Relaxed structures: C2/m Ni3Sn4(20-1) on Fddd Ag2SeO4(111)

3 cells of Ni3Sn4(20-1) on 2 of Ag2SeO4(111), with [1-12] along [10-1]; the film is strained by +4.0% and −3.9% in the plane and +0.4% along its normal. The learned potential PET-MAD placed the film on the substrate, for up to three pairs of terminations. DFT then relaxed up to 6 Å on each side of the interface, with the rest of the substrate held and the rest of the film rigid, and the same atoms of each slab alone.

The interface (40 Ag, 27 Ni, 80 O, 20 Se and 36 Sn atoms), relaxed in r2SCAN+rVV10:
203
Lattice="1.4816 6.9596 0 -11.9769 0 0 0 0 50.4" pbc="T T F"
O -9.133 2.998 7.138
O -3.144 2.998 7.138
Ag -7.274 4.179 7.264
Ag -1.286 4.179 7.264
O -5.091 4.896 7.45
O 0.897 4.896 7.45
O -8.025 6.313 8.02
O -2.037 6.313 8.02
Ag -11.834 0.067 8.149
Ag -5.845 0.067 8.149
Se -10.327 3.557 8.117
Se -4.338 3.557 8.117
O -5.541 2.417 8.282
O 0.448 2.417 8.282
O -7.698 0.871 9.4
O -1.71 0.871 9.4
Se -7.447 6.73 9.507
Se -1.459 6.73 9.507
O -9.722 3.942 9.624
O -3.733 3.942 9.624
Ag -7.248 3.1 9.927
Ag -1.259 3.1 9.927
O -6.823 5.404 10.317
O -0.835 5.404 10.317
O -10.199 0.385 10.382
O -4.21 0.385 10.382
Ag -10.486 5.968 10.95
Ag -4.498 5.968 10.95
Ag -10.484 2.452 11.426
Ag -4.495 2.452 11.426
O -7.959 3.17 12.196
O -1.971 3.17 12.196
O -6.236 1.027 12.404
O -0.248 1.027 12.404
O -10.954 4.394 12.686
O -4.965 4.394 12.686
Ag -7.433 5.407 12.729
Ag -1.445 5.407 12.729
O -8.89 0.791 12.994
O -2.902 0.791 12.994
Se -7.563 1.797 13.054
Se -1.575 1.797 13.054
Se -10.557 4.797 14.253
Se -4.569 4.797 14.253
O -9.23 5.803 14.313
O -3.242 5.803 14.313
Ag -10.687 1.187 14.578
Ag -4.699 1.187 14.578
O -7.167 2.2 14.621
O -1.179 2.2 14.621
O -5.896 5.567 14.903
O 0.092 5.567 14.903
O -10.161 3.425 15.111
O -4.173 3.425 15.111
Ag -7.693 4.188 15.778
Ag -1.705 4.188 15.778
Ag -7.402 0.488 16.328
Ag -1.414 0.488 16.328
O -10.922 1.251 16.995
O -4.934 1.251 16.995
O -7.718 6.068 17.202
O -1.729 6.068 17.202
O -7.928 2.475 17.485
O -1.94 2.475 17.485
Ag -10.396 3.488 17.527
Ag -4.408 3.488 17.527
O -10.372 5.832 17.792
O -4.383 5.832 17.792
Se -9.045 6.838 17.852
Se -3.056 6.838 17.852
Se -7.532 2.878 19.052
Se -1.544 2.878 19.052
O -6.205 3.884 19.112
O -0.217 3.884 19.112
O -10.13 0.281 19.42
O -4.142 0.281 19.42
Ag -6.181 6.228 19.377
Ag -0.192 6.228 19.377
O -8.859 3.648 19.702
O -2.871 3.648 19.702
O -7.136 1.506 19.91
O -1.147 1.506 19.91
Ag -10.656 2.269 20.577
Ag -4.668 2.269 20.577
Ag -8.884 5.529 21.126
Ag -2.895 5.529 21.126
O -6.416 6.292 21.794
O -0.427 6.292 21.794
O -10.681 4.149 22.001
O -4.692 4.149 22.001
O -10.891 0.556 22.283
O -4.903 0.556 22.283
Ag -7.371 1.569 22.326
Ag -1.383 1.569 22.326
O -7.347 3.913 22.591
O -1.358 3.913 22.591
Se -6.019 4.919 22.651
Se -0.031 4.919 22.651
Se -10.495 0.959 23.851
Se -4.507 0.959 23.851
O -9.168 1.965 23.911
O -3.18 1.965 23.911
Ag -9.144 4.309 24.176
Ag -3.155 4.309 24.176
O -5.623 5.322 24.218
O 0.365 5.322 24.218
O -5.834 1.729 24.501
O 0.154 1.729 24.501
O -8.617 6.546 24.708
O -2.629 6.546 24.708
Ag -1.636 0.407 25.377
Ag -7.554 0.45 25.499
Ag -5.805 3.732 26.024
Ag 0.483 3.386 26.055
O -3.443 4.44 26.623
O -9.086 4.377 26.66
O -1.712 2.322 26.806
O -0.298 5.423 26.817
Ag -2.606 6.845 26.954
Ag -8.486 6.854 27.018
O -7.347 2.325 27.112
O -6.369 5.857 27.448
Se -2.946 3.14 27.528
O -4.276 2.163 27.747
Se -8.673 3.14 27.685
O -9.962 2.117 27.802
Se 0.231 5.831 28.321
O -10.407 6.807 28.281
O -4.189 6.886 28.647
Se -5.702 6.256 28.906
O -0.932 6.848 28.946
O -2.434 3.661 29.033
O -8.3 3.882 29.152
O 0.505 4.443 29.171
O -8.066 0.456 29.727
O -5.566 4.906 29.875
Ag -5.163 1.868 29.979
Ag -8.948 6.398 30.03
Ag -1.179 1.611 30.101
Ag -2.654 5.971 30.156
Sn -7.624 3.491 31.25
Sn 0.508 3.62 31.342
Sn -3.39 3.479 31.412
Ni -7.32 0.975 31.616
Ni -3.275 0.914 31.885
Ni -11.286 1.049 31.875
Ni -5.669 5.027 31.974
Ni -9.576 5.054 32.146
Ni -1.638 5.076 32.248
Ni -5.419 2.416 32.526
Ni -1.365 2.434 32.627
Ni -9.418 2.46 32.647
Sn -3.821 6.647 32.642
Sn 0.292 6.576 32.556
Sn -7.736 6.66 32.619
Sn -7.388 1.837 34.169
Sn -3.388 1.85 34.228
Sn -11.367 1.863 34.262
Sn -5.481 4.222 34.376
Sn -9.434 4.24 34.495
Sn -1.446 4.207 34.523
Sn -7.628 6.406 35.735
Sn -3.637 6.404 35.71
Sn 0.359 6.414 35.705
Ni -7.401 3.666 36.106
Ni -3.476 3.699 36.098
Ni 0.56 3.678 36.152
Ni -11.213 0.932 36.53
Ni -7.22 0.932 36.53
Ni -3.228 0.932 36.53
Ni -9.522 5.154 36.959
Ni -5.53 5.154 36.959
Ni -1.538 5.154 36.959
Sn -9.324 2.405 37.284
Sn -5.331 2.405 37.284
Sn -1.339 2.405 37.284
Sn -7.515 4.609 38.599
Sn -3.523 4.609 38.599
Sn 0.469 4.609 38.599
Sn -11.091 0.006 38.85
Sn -7.098 0.006 38.85
Sn -3.106 0.006 38.85
Sn -9.262 2.212 40.321
Sn -5.269 2.212 40.321
Sn -1.277 2.212 40.321
Ni -7.608 6.437 40.439
Ni -3.616 6.437 40.439
Ni 0.376 6.437 40.439
Ni -7.366 3.734 40.956
Ni -3.373 3.734 40.956
Ni 0.619 3.734 40.956
Ni -11.194 0.925 41.31
Ni -7.202 0.925 41.31
Ni -3.209 0.925 41.31
Sn -9.474 5.217 41.729
Sn -5.482 5.217 41.729
Sn -1.49 5.217 41.729
Sn -9.183 0.338 43.081
Sn -5.191 0.338 43.081
Sn -1.199 0.338 43.081
Sn -11.183 2.732 43.283
Sn -7.191 2.732 43.283
Sn -3.199 2.732 43.283

The slab of Fddd Ag2SeO4(111) alone (40 Ag, 80 O and 20 Se atoms), relaxed in r2SCAN+rVV10:
140
Lattice="1.4816 6.9596 0 -11.9769 0 0 0 0 35.84" pbc="T T F"
O -9.133 2.998 6.611
O -3.144 2.998 6.611
Ag -7.274 4.179 6.737
Ag -1.286 4.179 6.737
O -5.091 4.896 6.923
O 0.897 4.896 6.923
O -8.025 6.313 7.492
O -2.037 6.313 7.492
Ag -11.834 0.067 7.622
Ag -5.845 0.067 7.622
Se -10.327 3.557 7.59
Se -4.338 3.557 7.59
O -5.541 2.417 7.755
O 0.448 2.417 7.755
O -7.698 0.871 8.873
O -1.71 0.871 8.873
Se -7.447 6.73 8.98
Se -1.459 6.73 8.98
O -9.722 3.942 9.096
O -3.733 3.942 9.096
Ag -7.248 3.1 9.4
Ag -1.259 3.1 9.4
O -6.823 5.404 9.789
O -0.835 5.404 9.789
O -10.199 0.385 9.855
O -4.21 0.385 9.855
Ag -10.486 5.968 10.423
Ag -4.498 5.968 10.423
Ag -10.484 2.452 10.898
Ag -4.495 2.452 10.898
O -7.959 3.17 11.669
O -1.971 3.17 11.669
O -6.236 1.027 11.876
O -0.248 1.027 11.876
O -10.954 4.394 12.159
O -4.965 4.394 12.159
Ag -7.433 5.407 12.201
Ag -1.445 5.407 12.201
O -8.89 0.791 12.466
O -2.902 0.791 12.466
Se -7.563 1.797 12.526
Se -1.575 1.797 12.526
Se -10.557 4.797 13.726
Se -4.569 4.797 13.726
O -9.23 5.803 13.786
O -3.242 5.803 13.786
Ag -10.687 1.187 14.051
Ag -4.699 1.187 14.051
O -7.167 2.2 14.094
O -1.179 2.2 14.094
O -5.896 5.567 14.376
O 0.092 5.567 14.376
O -10.161 3.425 14.584
O -4.173 3.425 14.584
Ag -7.693 4.188 15.251
Ag -1.705 4.188 15.251
Ag -7.402 0.488 15.8
Ag -1.414 0.488 15.8
O -10.922 1.251 16.468
O -4.934 1.251 16.468
O -7.718 6.068 16.675
O -1.729 6.068 16.675
O -7.928 2.475 16.957
O -1.94 2.475 16.957
Ag -10.396 3.488 17
Ag -4.408 3.488 17
O -10.372 5.832 17.265
O -4.383 5.832 17.265
Se -9.045 6.838 17.325
Se -3.056 6.838 17.325
Se -7.532 2.878 18.525
Se -1.544 2.878 18.525
O -6.205 3.884 18.585
O -0.217 3.884 18.585
Ag -6.181 6.228 18.85
Ag -0.192 6.228 18.85
O -10.13 0.281 18.893
O -4.142 0.281 18.893
O -8.859 3.648 19.175
O -2.871 3.648 19.175
O -7.136 1.506 19.382
O -1.147 1.506 19.382
Ag -10.656 2.269 20.05
Ag -4.668 2.269 20.05
Ag -8.884 5.529 20.599
Ag -2.895 5.529 20.599
O -6.416 6.292 21.266
O -0.427 6.292 21.266
O -10.681 4.149 21.474
O -4.692 4.149 21.474
O -10.891 0.556 21.756
O -4.903 0.556 21.756
Ag -7.371 1.569 21.799
Ag -1.383 1.569 21.799
O -7.347 3.913 22.064
O -1.358 3.913 22.064
Se -6.019 4.919 22.124
Se -0.031 4.919 22.124
Se -10.495 0.959 23.323
Se -4.507 0.959 23.323
O -9.168 1.965 23.383
O -3.18 1.965 23.383
Ag -9.144 4.309 23.649
Ag -3.155 4.309 23.649
O -5.623 5.322 23.691
O 0.365 5.322 23.691
O -5.834 1.729 23.974
O 0.154 1.729 23.974
O -8.617 6.546 24.181
O -2.629 6.546 24.181
Ag -7.58 0.308 24.932
Ag -1.591 0.308 24.932
Ag -6.099 3.757 25.428
Ag -0.111 3.757 25.428
O -7.86 2.363 26.012
O -1.872 2.363 26.012
O -9.753 4.309 26.052
O -3.765 4.309 26.052
Ag -9.335 6.602 26.46
Ag -3.346 6.602 26.46
O -6.87 5.776 26.738
O -0.881 5.776 26.738
Se -9.138 2.985 26.866
Se -3.149 2.985 26.866
O -10.36 1.88 26.957
O -4.372 1.879 26.957
O -6.54 0.337 28.072
O -0.552 0.337 28.072
Ag -6.236 2.69 28.214
Ag -0.248 2.69 28.214
Se -6.256 6.157 28.239
Se -0.268 6.157 28.239
O -8.578 3.403 28.359
O -2.59 3.403 28.358
O -5.508 4.815 28.897
O 0.48 4.815 28.897
Ag -9.312 5.54 29.121
Ag -3.323 5.54 29.121
O -7.444 6.717 29.223
O -1.456 6.718 29.222

The strained slab of C2/m Ni3Sn4(20-1) alone (27 Ni and 36 Sn atoms), relaxed in r2SCAN+rVV10:
63
Lattice="1.4816 6.9596 0 -11.9769 0 0 0 0 25.6" pbc="T T F"
Sn -7.473 3.49 6.77
Sn -3.48 3.491 6.77
Sn 0.513 3.491 6.771
Ni -11.23 1.016 7.362
Ni -7.236 1.016 7.363
Ni -3.25 1.017 7.362
Ni -9.639 5.066 7.534
Ni -5.648 5.062 7.535
Ni -1.652 5.062 7.535
Sn -7.709 6.593 7.575
Sn -3.717 6.588 7.599
Sn 0.273 6.595 7.575
Ni -9.357 2.464 8.076
Ni -5.364 2.464 8.077
Ni -1.373 2.463 8.075
Sn -11.365 1.846 9.689
Sn -7.375 1.847 9.689
Sn -3.379 1.848 9.689
Sn -9.427 4.275 9.89
Sn -5.435 4.273 9.892
Sn -1.44 4.273 9.891
Sn -7.625 6.397 11.147
Sn -3.632 6.398 11.143
Sn 0.36 6.398 11.147
Ni -7.419 3.672 11.581
Ni -3.426 3.673 11.58
Ni 0.567 3.672 11.58
Ni -11.208 0.923 11.987
Ni -7.216 0.923 11.987
Ni -3.224 0.923 11.987
Ni -9.518 5.145 12.415
Ni -5.526 5.145 12.415
Ni -1.533 5.145 12.415
Sn -9.319 2.396 12.74
Sn -5.327 2.396 12.74
Sn -1.335 2.396 12.74
Sn -7.511 4.6 14.055
Sn -3.519 4.6 14.055
Sn 0.474 4.6 14.055
Sn -9.605 6.956 14.306
Sn -5.612 6.956 14.306
Sn -1.62 6.956 14.306
Sn -9.257 2.203 15.778
Sn -5.265 2.203 15.778
Sn -1.273 2.203 15.778
Ni -7.604 6.428 15.896
Ni -3.611 6.428 15.896
Ni 0.381 6.428 15.896
Ni -7.361 3.725 16.412
Ni -3.369 3.725 16.412
Ni 0.623 3.725 16.412
Ni -11.189 0.916 16.766
Ni -7.197 0.916 16.766
Ni -3.205 0.916 16.766
Sn -9.47 5.207 17.185
Sn -5.477 5.207 17.185
Sn -1.485 5.207 17.185
Sn -9.179 0.329 18.537
Sn -5.186 0.329 18.537
Sn -1.194 0.329 18.537
Sn -11.179 2.723 18.739
Sn -7.186 2.723 18.739
Sn -3.194 2.723 18.739

The interface (40 Ag, 27 Ni, 80 O, 20 Se and 36 Sn atoms), relaxed in r2SCAN+rVV10:
203
Lattice="1.4816 6.9596 0 -11.9769 0 0 0 0 50.4" pbc="T T F"
O -9.133 2.998 6.876
O -3.144 2.998 6.876
Ag -7.274 4.179 7.003
Ag -1.286 4.179 7.003
O -5.091 4.896 7.189
O 0.897 4.896 7.189
O -8.025 6.313 7.758
O -2.037 6.313 7.758
Ag -11.834 0.067 7.887
Ag -5.845 0.067 7.887
Se -10.327 3.557 7.856
Se -4.338 3.557 7.856
O -5.541 2.417 8.021
O 0.448 2.417 8.021
O -7.698 0.871 9.139
O -1.71 0.871 9.139
Se -7.447 6.73 9.246
Se -1.459 6.73 9.246
O -9.722 3.942 9.362
O -3.733 3.942 9.362
Ag -7.248 3.1 9.666
Ag -1.259 3.1 9.666
O -10.199 0.385 10.121
O -4.21 0.385 10.121
O -6.823 5.404 10.055
O -0.835 5.404 10.055
Ag -10.486 5.968 10.689
Ag -4.498 5.968 10.689
Ag -10.484 2.452 11.164
Ag -4.495 2.452 11.164
O -7.959 3.17 11.935
O -1.971 3.17 11.935
O -6.236 1.027 12.142
O -0.248 1.027 12.142
O -10.954 4.394 12.424
O -4.965 4.394 12.424
Ag -7.433 5.407 12.467
Ag -1.445 5.407 12.467
O -8.89 0.791 12.732
O -2.902 0.791 12.732
Se -7.563 1.797 12.792
Se -1.575 1.797 12.792
Se -10.557 4.797 13.992
Se -4.569 4.797 13.992
O -9.23 5.803 14.052
O -3.242 5.803 14.052
Ag -10.687 1.187 14.317
Ag -4.699 1.187 14.317
O -7.167 2.2 14.36
O -1.179 2.2 14.36
O -5.896 5.567 14.642
O 0.092 5.567 14.642
O -10.161 3.425 14.849
O -4.173 3.425 14.849
Ag -7.693 4.188 15.517
Ag -1.705 4.188 15.517
Ag -7.402 0.488 16.066
Ag -1.414 0.488 16.066
O -10.922 1.251 16.733
O -4.934 1.251 16.733
O -7.718 6.068 16.941
O -1.729 6.068 16.941
O -7.928 2.475 17.223
O -1.94 2.475 17.223
Ag -10.396 3.488 17.266
Ag -4.408 3.488 17.266
O -10.372 5.832 17.531
O -4.383 5.832 17.531
Se -9.045 6.838 17.591
Se -3.056 6.838 17.591
Se -7.532 2.878 18.791
Se -1.544 2.878 18.791
O -6.205 3.884 18.851
O -0.217 3.884 18.851
Ag -6.181 6.228 19.116
Ag -0.192 6.228 19.116
O -10.13 0.281 19.158
O -4.142 0.281 19.158
O -8.859 3.648 19.441
O -2.871 3.648 19.441
O -7.136 1.506 19.648
O -1.147 1.506 19.648
Ag -10.656 2.269 20.315
Ag -4.668 2.269 20.315
Ag -8.884 5.529 20.865
Ag -2.895 5.529 20.865
O -6.416 6.292 21.532
O -0.427 6.292 21.532
O -10.681 4.149 21.739
O -4.692 4.149 21.739
O -10.891 0.556 22.022
O -4.903 0.556 22.022
Ag -7.371 1.569 22.064
Ag -1.383 1.569 22.064
O -7.347 3.913 22.33
O -1.358 3.913 22.33
Se -6.019 4.919 22.39
Se -0.031 4.919 22.39
Se -10.495 0.959 23.589
Se -4.507 0.959 23.589
O -9.168 1.965 23.649
O -3.18 1.965 23.649
Ag -9.144 4.309 23.914
Ag -3.155 4.309 23.914
O -5.623 5.322 23.957
O 0.365 5.322 23.957
O -5.834 1.729 24.239
O 0.154 1.729 24.239
O -8.617 6.546 24.447
O -2.629 6.546 24.447
Ag -1.615 0.347 25.206
Ag -7.601 0.363 25.186
Ag -5.519 3.581 25.619
Ag 0.28 3.605 25.639
O -2.859 4.181 26.325
O -9.218 4.46 26.302
O -7.567 2.316 26.587
O -5.961 5.489 26.81
Ag -8.439 6.704 26.797
O -3.911 1.828 26.926
O -1.207 2.075 26.923
Ag -2.602 6.444 26.852
O -0.272 5.49 26.989
O -10.201 2.142 27.194
Se -8.866 3.142 27.232
Se -2.635 2.841 27.266
Ag -5.866 2.274 28.199
Se -5.715 5.903 28.408
O -10.216 6.569 28.415
Se 0.242 5.925 28.496
O -4.265 6.741 28.498
O -8.53 3.61 28.783
O -6.978 6.912 28.808
O -2.649 3.29 28.872
O -2.302 0.107 29.096
Ag -11.494 2.034 29.153
O -5.628 4.577 29.367
O 0.241 4.597 29.517
Ag -8.852 6.535 30.36
Ag -2.804 6.748 30.417
Sn -1.812 2.043 30.599
Sn -9.201 2.179 30.703
Sn -5.676 2.222 30.835
Sn -3.725 4.615 31.943
Sn 0.264 4.612 31.873
Ni -11.534 1.978 32.019
Sn -7.723 4.654 32.055
Ni -3.559 1.957 32.334
Ni -7.516 1.956 32.523
Ni -9.873 6.136 32.693
Ni -1.811 6.119 32.704
Ni -5.877 6.215 32.765
Ni -9.676 3.426 33.173
Ni -1.629 3.442 33.172
Ni -5.625 3.538 33.186
Sn -9.52 0.705 33.435
Sn -1.397 0.685 33.382
Sn -5.409 0.644 33.46
Sn -3.592 2.901 34.8
Sn 0.349 2.91 34.792
Sn -7.619 2.92 34.851
Sn -9.698 5.251 35.056
Sn -5.688 5.262 35.097
Sn -1.69 5.254 35.065
Sn -9.343 0.512 36.398
Sn -5.351 0.512 36.398
Sn -1.358 0.512 36.398
Ni -7.661 4.723 36.724
Ni -3.669 4.723 36.724
Ni 0.324 4.723 36.724
Ni -11.447 1.986 37.152
Ni -7.455 1.986 37.152
Ni -3.463 1.986 37.152
Ni -9.757 6.208 37.58
Ni -5.765 6.208 37.58
Ni -1.772 6.208 37.58
Sn -9.558 3.459 37.905
Sn -5.566 3.459 37.905
Sn -1.574 3.459 37.905
Sn -7.75 5.675 39.232
Sn -3.758 5.675 39.232
Sn 0.234 5.675 39.232
Sn -11.321 1.073 39.465
Sn -7.328 1.073 39.465
Sn -3.336 1.073 39.465
Sn -9.501 3.33 40.926
Sn -5.509 3.33 40.926
Sn -1.516 3.33 40.926
Ni -9.322 0.522 41.048
Ni -5.33 0.522 41.048
Ni -1.338 0.522 41.048
Ni -7.587 4.794 41.598
Ni -3.595 4.794 41.598
Ni 0.398 4.794 41.598
Ni -11.419 2.004 41.876
Ni -7.427 2.004 41.876
Ni -3.435 2.004 41.876
Sn -9.723 6.327 42.34
Sn -5.73 6.327 42.34
Sn -1.738 6.327 42.34
Sn -9.4 1.698 43.537
Sn -5.408 1.698 43.537
Sn -1.416 1.698 43.537

The strained slab of C2/m Ni3Sn4(20-1) alone (27 Ni and 36 Sn atoms), relaxed in r2SCAN+rVV10:
63
Lattice="1.4816 6.9596 0 -11.9769 0 0 0 0 25.92" pbc="T T F"
Sn -9.566 2.183 6.56
Sn -5.576 2.196 6.559
Sn -1.584 2.181 6.56
Sn -7.759 4.586 7.758
Sn -3.767 4.587 7.757
Sn 0.226 4.586 7.761
Ni -11.534 1.964 8.226
Ni -7.541 1.963 8.229
Ni -3.549 1.964 8.228
Ni -9.883 6.13 8.491
Ni -5.891 6.129 8.491
Ni -1.897 6.128 8.491
Ni -9.66 3.465 9.037
Ni -5.668 3.466 9.038
Ni -1.675 3.464 9.038
Sn -9.457 0.635 9.181
Sn -5.464 0.634 9.176
Sn -1.473 0.635 9.182
Sn -7.647 2.908 10.64
Sn -3.656 2.908 10.64
Sn 0.338 2.908 10.64
Sn -9.715 5.259 10.872
Sn -5.723 5.26 10.873
Sn -1.731 5.259 10.873
Sn -9.384 0.513 12.204
Sn -5.392 0.513 12.204
Sn -1.399 0.513 12.204
Ni -7.702 4.724 12.531
Ni -3.71 4.724 12.531
Ni 0.283 4.724 12.531
Ni -11.488 1.987 12.959
Ni -7.496 1.987 12.959
Ni -3.504 1.987 12.959
Ni -9.798 6.208 13.387
Ni -5.806 6.208 13.387
Ni -1.813 6.208 13.387
Sn -9.599 3.46 13.712
Sn -5.607 3.46 13.712
Sn -1.615 3.46 13.712
Sn -7.791 5.676 15.039
Sn -3.799 5.676 15.039
Sn 0.193 5.676 15.039
Sn -11.362 1.074 15.272
Sn -7.369 1.074 15.272
Sn -3.377 1.074 15.272
Sn -9.542 3.331 16.733
Sn -5.55 3.331 16.733
Sn -1.557 3.331 16.733
Ni -9.363 0.523 16.855
Ni -5.371 0.523 16.855
Ni -1.379 0.523 16.855
Ni -7.628 4.795 17.405
Ni -3.636 4.795 17.405
Ni 0.357 4.795 17.405
Ni -11.46 2.005 17.683
Ni -7.468 2.005 17.683
Ni -3.476 2.005 17.683
Sn -9.764 6.328 18.147
Sn -5.771 6.328 18.147
Sn -1.779 6.328 18.147
Sn -9.441 1.698 19.343
Sn -5.449 1.698 19.343
Sn -1.457 1.698 19.343

The interface (40 Ag, 27 Ni, 80 O, 20 Se and 36 Sn atoms), relaxed in r2SCAN+rVV10:
203
Lattice="1.4816 6.9596 0 -11.9769 0 0 0 0 50.4" pbc="T T F"
O -9.133 2.998 7.019
O -3.144 2.998 7.019
Ag -7.274 4.179 7.145
Ag -1.286 4.179 7.145
O -5.091 4.896 7.331
O 0.897 4.896 7.331
O -8.025 6.313 7.9
O -2.037 6.313 7.9
Ag -11.834 0.067 8.03
Ag -5.845 0.067 8.03
Se -10.327 3.557 7.998
Se -4.338 3.557 7.998
O -5.541 2.417 8.163
O 0.448 2.417 8.163
O -7.698 0.871 9.281
O -1.71 0.871 9.281
Se -7.447 6.73 9.388
Se -1.459 6.73 9.388
O -9.722 3.942 9.504
O -3.733 3.942 9.504
Ag -7.248 3.1 9.808
Ag -1.259 3.1 9.808
O -6.823 5.404 10.197
O -0.835 5.404 10.197
O -10.199 0.385 10.263
O -4.21 0.385 10.263
Ag -10.486 5.968 10.831
Ag -4.498 5.968 10.831
Ag -10.484 2.452 11.306
Ag -4.495 2.452 11.306
O -7.959 3.17 12.077
O -1.971 3.17 12.077
O -6.236 1.027 12.284
O -0.248 1.027 12.284
O -10.954 4.394 12.567
O -4.965 4.394 12.567
Ag -7.433 5.407 12.609
Ag -1.445 5.407 12.609
O -8.89 0.791 12.874
O -2.902 0.791 12.874
Se -7.563 1.797 12.934
Se -1.575 1.797 12.934
Se -10.557 4.797 14.134
Se -4.569 4.797 14.134
O -9.23 5.803 14.194
O -3.242 5.803 14.194
Ag -10.687 1.187 14.459
Ag -4.699 1.187 14.459
O -7.167 2.2 14.502
O -1.179 2.2 14.502
O -5.896 5.567 14.784
O 0.092 5.567 14.784
O -10.161 3.425 14.992
O -4.173 3.425 14.992
Ag -7.693 4.188 15.659
Ag -1.705 4.188 15.659
Ag -7.402 0.488 16.208
Ag -1.414 0.488 16.208
O -10.922 1.251 16.876
O -4.934 1.251 16.876
O -7.718 6.068 17.083
O -1.729 6.068 17.083
O -7.928 2.475 17.365
O -1.94 2.475 17.365
Ag -10.396 3.488 17.408
Ag -4.408 3.488 17.408
O -10.372 5.832 17.673
O -4.383 5.832 17.673
Se -9.045 6.838 17.733
Se -3.056 6.838 17.733
Se -7.532 2.878 18.933
Se -1.544 2.878 18.933
O -6.205 3.884 18.993
O -0.217 3.884 18.993
O -10.13 0.281 19.301
O -4.142 0.281 19.301
Ag -6.181 6.228 19.258
Ag -0.192 6.228 19.258
O -8.859 3.648 19.583
O -2.871 3.648 19.583
O -7.136 1.506 19.79
O -1.147 1.506 19.79
Ag -10.656 2.269 20.458
Ag -4.668 2.269 20.458
Ag -8.884 5.529 21.007
Ag -2.895 5.529 21.007
O -6.416 6.292 21.674
O -0.427 6.292 21.674
O -10.681 4.149 21.882
O -4.692 4.149 21.882
O -10.891 0.556 22.164
O -4.903 0.556 22.164
Ag -7.371 1.569 22.207
Ag -1.383 1.569 22.207
O -7.347 3.913 22.472
O -1.358 3.913 22.472
Se -6.019 4.919 22.532
Se -0.031 4.919 22.532
Se -10.495 0.959 23.731
Se -4.507 0.959 23.731
O -9.168 1.965 23.791
O -3.18 1.965 23.791
Ag -9.144 4.309 24.057
Ag -3.155 4.309 24.057
O -5.623 5.322 24.099
O 0.365 5.322 24.099
O -5.834 1.729 24.382
O 0.154 1.729 24.382
O -8.617 6.546 24.589
O -2.629 6.546 24.589
Ag -1.643 0.357 25.248
Ag -7.62 0.351 25.264
Ag 0.341 3.574 25.817
Ag -5.771 3.661 25.85
O -1.633 2.377 26.409
O -9.298 4.357 26.5
O -3.439 4.432 26.49
O -7.569 2.251 26.677
O -0.347 5.569 26.89
Ag -8.789 6.718 26.977
Ag -2.638 6.661 27.008
O -6.536 5.776 27.223
Se -2.846 3.08 27.266
O -4.129 2.034 27.389
Se -8.813 3.07 27.419
O -10.098 2.058 27.664
O -0.132 0.156 28.347
Se 0.172 5.94 28.422
O -5.961 0.038 28.571
Se -5.72 5.915 28.649
O -2.193 3.481 28.738
Ag -6.034 2.318 28.856
O -8.14 3.579 28.851
O -5.075 4.474 29.118
O 0.845 4.592 29.108
O -1.123 6.517 29.266
Ag 0.09 2.268 29.482
O -6.804 6.418 29.858
Ag -3.054 4.902 30.349
Ag -9.047 5.027 30.326
Sn -5.566 2.512 31.512
Sn -1.786 2.517 31.531
Sn -9.954 2.558 31.526
Sn -3.707 0.133 31.723
Sn -11.708 0.038 31.759
Sn -7.776 0.513 31.774
Sn -8.091 4.965 33.013
Sn -4.014 4.979 33.033
Sn -0.064 4.941 33.161
Ni -1.746 0.626 33.42
Ni -9.75 0.732 33.499
Ni -5.76 0.722 33.508
Ni -5.931 3.493 33.819
Ni -9.95 3.467 33.926
Ni -1.928 3.452 33.907
Ni -6.172 6.158 34.22
Ni -10.144 6.15 34.41
Ni -2.183 6.173 34.399
Sn -3.817 1.938 34.544
Sn 0.143 1.91 34.551
Sn -7.828 2.021 34.599
Sn -8.157 6.725 35.961
Sn -4.21 6.737 35.96
Sn -0.201 6.717 35.976
Sn -6.089 4.384 36.216
Sn -10.09 4.38 36.28
Sn -2.116 4.378 36.267
Sn -7.907 2.162 37.562
Sn -3.915 2.162 37.562
Sn 0.077 2.162 37.562
Ni -8.108 4.91 37.888
Ni -4.115 4.91 37.888
Ni -0.123 4.91 37.888
Ni -9.795 0.688 38.316
Ni -5.803 0.688 38.316
Ni -1.811 0.688 38.316
Ni -10.004 3.425 38.744
Ni -6.012 3.425 38.744
Ni -2.019 3.425 38.744
Sn -10.207 6.17 39.144
Sn -6.214 6.17 39.144
Sn -2.222 6.17 39.144
Sn -8.02 3.991 40.4
Sn -4.028 3.991 40.4
Sn -0.036 3.991 40.4
Sn -9.947 1.61 40.593
Sn -5.954 1.61 40.593
Sn -1.962 1.61 40.593
Ni -7.948 2.153 42.224
Ni -3.956 2.153 42.224
Ni 0.036 2.153 42.224
Sn -10.282 6.313 42.277
Sn -6.29 6.313 42.277
Sn -2.298 6.313 42.277
Ni -8.191 4.779 42.773
Ni -4.199 4.779 42.773
Ni -0.206 4.779 42.773
Ni -9.819 0.686 42.89
Ni -5.827 0.686 42.89
Ni -1.834 0.686 42.89
Sn -10.041 3.223 43.451
Sn -6.048 3.223 43.451
Sn -2.056 3.223 43.451
